Relaxed structures from a DFT study of these cases:
- bis(cyclopentadienyl)ruthenium adsorbed on a full inhibitor layer of butylphosphonic acid (bound by BuPO3H2 + OH* → PC4H10O3* + H2O; 0.7 per nm²) on methylated amorphous SiO2 (a model of SiOCH), with 2.8 Si-CH3 and 1.4 OH per nm²
- the reaction [C4H9O3P]H* + RuCp2 → [C4H9O3P]Ru(C5H5)* + CpH (RuCp2 = bis(cyclopentadienyl)ruthenium) at a full inhibitor layer of butylphosphonic acid (bound by BuPO3H2 + OH* → PC4H10O3* + H2O; 0.7 per nm²) on methylated amorphous SiO2 (a model of SiOCH), with 2.8 Si-CH3 and 1.4 OH per nm²
- the reaction O-H* + RuCp2 → O-Ru(C5H5)* + CpH (RuCp2 = bis(cyclopentadienyl)ruthenium) at a full inhibitor layer of butylphosphonic acid (bound by BuPO3H2 + OH* → PC4H10O3* + H2O; 0.7 per nm²) on methylated amorphous SiO2 (a model of SiOCH), with 2.8 Si-CH3 and 1.4 OH per nm²

They can include metastable forms and reference structures, such as a clean host or a free molecule. Learned potentials proposed many of the starting structures, and made any amorphous part.

A slab (C13H33O58PRuSi29), relaxed in r2SCAN+rVV10 with the first 34 atoms held:
135
Lattice="12.0481 0 0 -0.1842 12.0409 0 0 0 27.5" pbc="T T F"
H 6.495 8.504 6
H 1.397 2.37 6.221
H 5.891 4.253 6.189
H 11.44 11.547 6.235
O 0.269 11.591 6.618
O 0.771 2.226 6.933
O 8.161 3.645 7.092
H 10.633 4.226 7.212
Si 6.606 3.958 7.436
Si 6.571 8.685 7.449
Si 0.771 0.764 7.654
O 7.192 10.182 7.743
H 2.94 4.14 7.884
Si 9.444 3.98 8.027
O 5.941 2.668 8.148
O 7.549 7.546 8.092
O 5.076 8.57 8.086
O 2.237 0.405 8.21
O 6.488 5.182 8.481
O 9.145 0.083 8.704
O 11.695 0.874 8.784
O 9.067 5.368 8.81
O 3.884 10.753 8.875
O 9.703 2.679 8.951
Si 7.654 6.183 8.968
Si 7.948 10.878 9
Si 3.326 0.06 9.347
Si 10.2 1.178 9.301
Si 4.285 9.267 9.312
O 8.806 9.659 9.647
O 2.968 8.441 9.835
O 6.863 11.426 10.101
O 5.329 9.28 10.562
O 2.308 11.819 10.685
Si 3.03 4.285 9.316
O 3.092 5.884 9.417
O 4.482 1.154 9.659
Si 5.367 2.507 9.662
O 4.38 3.728 10.004
O 1.801 3.58 10.103
O 7.329 6.381 10.542
Si 2.879 7.003 10.526
O 6.543 2.64 10.78
O 10.35 1.1 10.906
O 1.407 6.734 11.153
Si 9.185 9.476 11.209
O 10.663 10.012 11.502
Si 1.343 3.282 11.633
O 11.771 3.259 11.562
O 4.136 7.025 11.568
O 9.026 7.947 11.641
O 9.063 3.198 11.72
Si 7.091 11.494 11.732
Si 10.466 2.381 11.901
Si 5.007 8.371 11.915
Si 7.627 2.47 11.968
Si 7.728 7.03 11.967
Si 1.978 0.266 12.133
O 7.932 0.886 12.05
O 8.153 10.347 12.099
O 1.997 1.898 12.178
O 0.284 11.809 12.332
O 6.44 7.908 12.494
O 1.81 4.556 12.556
Si 1.199 6.072 12.616
Si 11.382 10.614 12.812
O 5.897 11.325 12.827
O 4.084 9.187 12.966
O 8.147 6.023 13.145
O 11.751 5.979 13.217
O 2.701 11.482 13.179
H 4.509 4.782 13.325
O 10.666 1.883 13.421
O 0.143 9.357 13.433
O 7.15 2.894 13.463
O 1.915 7.195 13.568
O 10.315 11.291 13.851
Si 3.33 10.225 13.957
H 9.999 8.353 14.081
H 8.338 8.907 14.131
Si 1.066 8.37 14.327
Si 10.194 0.734 14.44
C 4.308 4.948 14.373
Si 5.839 11.449 14.49
H 4.472 7.188 14.584
C 9.061 8.272 14.63
Si 8.588 6.491 14.685
O 8.654 1.025 14.797
Si 7.333 2.004 14.829
O 6.065 0.988 14.886
Si 11.556 6.023 14.867
O 2.226 9.404 14.874
C 4.306 6.225 15.039
O 4.401 10.854 14.972
O 1.405 1.092 15.054
H 3.954 2.868 15.143
O 9.996 5.755 15.128
H 8.083 10.632 15.24
C 4.019 3.929 15.342
O 0.085 7.535 15.324
H 0.168 3.73 15.365
H 1.549 4.813 15.533
H 6.793 9.45 15.519
C 7.041 10.512 15.506
H 9.237 8.659 15.634
C 0.479 4.718 15.715
O 7.475 6.043 15.718
Ru 5.799 5.017 15.82
O 11.018 0.875 15.856
H 1.151 10.643 15.925
P 0.513 0.598 16.114
C 7.475 3.033 16.35
H 8.213 3.833 16.263
O 0.357 11.057 16.307
C 4.056 5.978 16.429
H 6.903 10.892 16.524
C 3.875 4.562 16.609
H 6.487 3.417 16.731
H 0.317 4.774 16.794
H 2.877 11.798 17.056
H 2.664 2.201 17.195
H 7.79 2.378 17.168
H 4.025 6.723 17.211
H 4.999 1.239 17.439
H 3.699 4.071 17.553
C 0.8 1.313 17.734
H 0.26 2.264 17.757
C 3.148 0.283 18.012
C 2.292 1.544 17.985
C 4.617 0.607 18.245
H 5.04 11.742 18.27
H 0.351 0.66 18.487
H 2.595 11.641 18.784
H 2.409 2.081 18.933
H 4.763 1.137 19.19

A slab (C18H39O58PRuSi29), relaxed in r2SCAN+rVV10 with the first 34 atoms held:
146
Lattice="12.0481 0 0 -0.1842 12.0409 0 0 0 27.5" pbc="T T F"
H 6.495 8.504 6
H 1.397 2.37 6.221
H 5.891 4.253 6.189
H 11.44 11.547 6.235
O 0.269 11.591 6.618
O 0.771 2.226 6.933
O 8.161 3.645 7.092
H 10.633 4.226 7.212
Si 6.606 3.958 7.436
Si 6.571 8.685 7.449
Si 0.771 0.764 7.654
O 7.192 10.182 7.743
H 2.94 4.14 7.884
Si 9.444 3.98 8.027
O 5.941 2.668 8.148
O 7.549 7.546 8.092
O 5.076 8.57 8.086
O 2.237 0.405 8.21
O 6.488 5.182 8.481
O 9.145 0.083 8.704
O 11.695 0.874 8.784
O 9.067 5.368 8.81
O 3.884 10.753 8.875
O 9.703 2.679 8.951
Si 7.654 6.183 8.968
Si 7.948 10.878 9
Si 3.326 0.06 9.347
Si 10.2 1.178 9.301
Si 4.285 9.267 9.312
O 8.806 9.659 9.647
O 2.968 8.441 9.835
O 6.863 11.426 10.101
O 5.329 9.28 10.562
O 2.308 11.819 10.685
Si 3.018 4.3 9.331
O 3.017 5.895 9.47
O 4.475 1.164 9.664
Si 5.371 2.514 9.674
O 4.385 3.744 9.99
O 1.801 3.607 10.151
O 7.298 6.469 10.513
Si 2.851 7.024 10.581
O 6.537 2.633 10.82
O 10.325 1.087 10.903
Si 9.202 9.478 11.211
O 1.41 6.79 11.293
O 11.727 3.262 11.541
O 10.683 10.02 11.463
O 4.133 7.036 11.588
Si 1.298 3.318 11.664
O 9.015 7.964 11.721
Si 7.093 11.463 11.716
Si 10.476 2.324 11.936
O 9.046 3.146 11.895
Si 7.664 7.094 11.949
Si 4.965 8.407 11.92
Si 2.003 0.3 12.128
O 7.933 0.844 12.05
Si 7.577 2.407 12.051
O 8.179 10.349 12.097
O 1.971 1.933 12.207
O 0.31 11.843 12.31
O 6.405 7.973 12.518
O 1.686 4.573 12.649
Si 1.159 6.119 12.755
Si 11.446 10.604 12.759
O 5.869 11.262 12.753
O 3.972 9.254 12.869
O 7.973 5.956 13.026
O 0.319 9.362 13.227
O 2.726 11.619 13.261
O 10.801 1.797 13.416
O 11.694 6.122 13.35
O 7.078 2.739 13.559
H 9.221 3.894 13.706
O 1.928 7.168 13.75
O 10.42 11.216 13.868
Si 3.351 10.288 13.957
Si 1.133 8.494 14.321
Si 5.974 11.229 14.42
Si 10.336 0.672 14.482
O 9.215 4.297 14.586
Si 8.496 5.764 14.556
H 7.05 9.077 14.684
O 8.786 0.966 14.773
H 2.6 2.582 14.826
H 8.271 10.343 14.766
Si 7.41 1.836 14.925
Si 11.276 6.513 14.91
O 9.684 6.837 14.919
O 2.262 9.502 14.886
O 6.253 0.701 14.956
O 4.523 10.723 14.953
H 3.973 1.503 15.09
C 7.256 10.081 15.056
O 0.032 7.891 15.339
H 6.267 5.363 15.481
C 3.22 2.108 15.591
C 7.113 6.001 15.74
H 6.777 7.04 15.699
O 11.248 0.874 15.797
H 11.314 4.259 15.895
H 1.844 0.493 15.984
H 3.738 2.904 16.134
H 0.822 5.091 16.087
C 11.785 5.217 16.11
H 7.194 10.068 16.146
C 2.36 1.284 16.541
H 0.792 2.722 16.471
C 7.344 2.72 16.524
H 8.152 3.436 16.645
H 6.384 3.215 16.675
H 7.409 5.787 16.767
H 11.51 5.519 17.125
H 9.897 8.035 17.069
C 1.337 2.169 17.237
P 11.133 0.402 17.344
H 2.996 0.786 17.283
H 7.472 1.949 17.288
H 1.735 7.97 17.274
O 11.416 10.982 17.286
H 2.029 10.618 17.358
H 9.096 10.537 17.593
H 1.874 2.92 17.832
O 9.785 0.692 17.881
C 9.916 8.548 18.02
C 0.325 1.468 18.141
C 1.645 8.591 18.149
C 1.836 9.989 18.212
C 9.074 9.757 18.344
H 8.019 9.487 18.524
H 11.783 2.215 18.678
Ru 11.778 9.543 18.815
H 0.827 0.865 18.902
C 10.36 7.972 19.227
H 10.729 6.968 19.37
C 1.279 8.161 19.462
C 9.773 10.153 19.625
C 1.63 10.443 19.555
H 1.074 7.143 19.758
H 1.764 11.445 19.925
H 9.615 11.096 20.127
C 10.272 8.986 20.244
C 1.279 9.302 20.327
H 10.563 8.868 21.278
H 1.07 9.294 21.386

A slab (C13H33O58PRuSi29), relaxed in r2SCAN+rVV10 with the first 34 atoms held:
135
Lattice="12.0481 0 0 -0.1842 12.0409 0 0 0 27.5" pbc="T T F"
H 6.495 8.504 6
H 1.397 2.37 6.221
H 5.891 4.253 6.189
H 11.44 11.547 6.235
O 0.269 11.591 6.618
O 0.771 2.226 6.933
O 8.161 3.645 7.092
H 10.633 4.226 7.212
Si 6.606 3.958 7.436
Si 6.571 8.685 7.449
Si 0.771 0.764 7.654
O 7.192 10.182 7.743
H 2.94 4.14 7.884
Si 9.444 3.98 8.027
O 5.941 2.668 8.148
O 7.549 7.546 8.092
O 5.076 8.57 8.086
O 2.237 0.405 8.21
O 6.488 5.182 8.481
O 9.145 0.083 8.704
O 11.695 0.874 8.784
O 9.067 5.368 8.81
O 3.884 10.753 8.875
O 9.703 2.679 8.951
Si 7.654 6.183 8.968
Si 7.948 10.878 9
Si 3.326 0.06 9.347
Si 10.2 1.178 9.301
Si 4.285 9.267 9.312
O 8.806 9.659 9.647
O 2.968 8.441 9.835
O 6.863 11.426 10.101
O 5.329 9.28 10.562
O 2.308 11.819 10.685
Si 3.011 4.299 9.33
O 2.994 5.893 9.475
O 4.472 1.166 9.662
Si 5.366 2.517 9.672
O 4.381 3.749 9.987
O 1.798 3.596 10.147
O 7.292 6.472 10.509
Si 2.84 7.026 10.585
O 6.527 2.631 10.821
O 10.315 1.081 10.902
Si 9.203 9.479 11.216
O 1.4 6.805 11.303
O 11.719 3.253 11.528
O 10.682 10.014 11.498
O 4.13 7.03 11.583
Si 1.288 3.314 11.66
O 9.012 7.963 11.719
Si 7.092 11.465 11.716
Si 10.46 2.327 11.925
O 9.036 3.154 11.869
Si 7.665 7.089 11.947
Si 4.969 8.396 11.911
Si 7.574 2.412 12.047
Si 1.996 0.305 12.125
O 7.927 0.847 12.061
O 8.177 10.352 12.097
O 1.972 1.938 12.213
O 0.299 11.862 12.305
O 6.405 7.967 12.519
O 1.661 4.577 12.639
Si 1.134 6.121 12.758
Si 11.452 10.62 12.784
O 5.867 11.261 12.754
O 3.969 9.247 12.854
O 7.971 5.94 13.012
O 0.365 9.398 13.237
O 2.724 11.611 13.249
O 10.761 1.816 13.412
O 11.672 6.131 13.359
O 7.084 2.75 13.557
H 9.233 3.896 13.738
O 1.912 7.158 13.76
Si 3.372 10.294 13.929
O 10.426 11.235 13.893
Si 1.123 8.482 14.327
Si 5.979 11.242 14.422
Si 10.338 0.694 14.5
H 2.928 3.413 14.569
O 9.182 4.296 14.616
Si 8.468 5.766 14.555
H 4.483 2.607 14.736
H 7.047 9.095 14.741
H 8.276 10.352 14.728
O 8.789 0.986 14.824
O 6.243 0.719 14.947
Si 7.404 1.851 14.925
Si 11.237 6.53 14.92
O 9.646 6.847 14.91
O 2.316 9.455 14.884
O 4.526 10.724 14.945
C 7.271 10.112 15.066
C 3.625 2.984 15.292
O -0.006 7.916 15.329
H 6.218 5.366 15.418
H 2.687 1.052 15.454
H 6.719 7.044 15.644
C 7.054 6.006 15.701
O 11.24 0.955 15.805
H 3.966 3.8 15.938
H 11.306 4.284 15.933
H 1.011 2.779 16.024
C 2.951 1.887 16.107
H 0.795 5.146 16.111
C 11.756 5.254 16.132
O 0.819 11.313 16.068
H 7.26 10.139 16.158
C 7.296 2.744 16.52
H 6.365 3.305 16.606
H 8.138 3.407 16.695
H 7.32 5.799 16.738
C 1.699 2.419 16.793
P 0.016 0.121 16.917
H 3.648 1.484 16.851
H 11.478 5.568 17.142
Ru 1.98 9.971 17.052
H 7.294 1.976 17.299
H 1.976 3.298 17.388
H 2.064 7.169 17.556
C 0.953 1.446 17.708
H 4.37 8.543 17.827
O 10.988 11.45 17.845
C 2.181 8.126 18.045
C 3.4 8.849 18.187
H 0.222 1.986 18.318
H 1.644 0.963 18.406
H 0.065 8.672 18.613
C 1.116 8.917 18.61
C 3.091 10.096 18.823
H 3.8 10.884 19.028
C 1.686 10.131 19.118
H 1.137 10.922 19.604
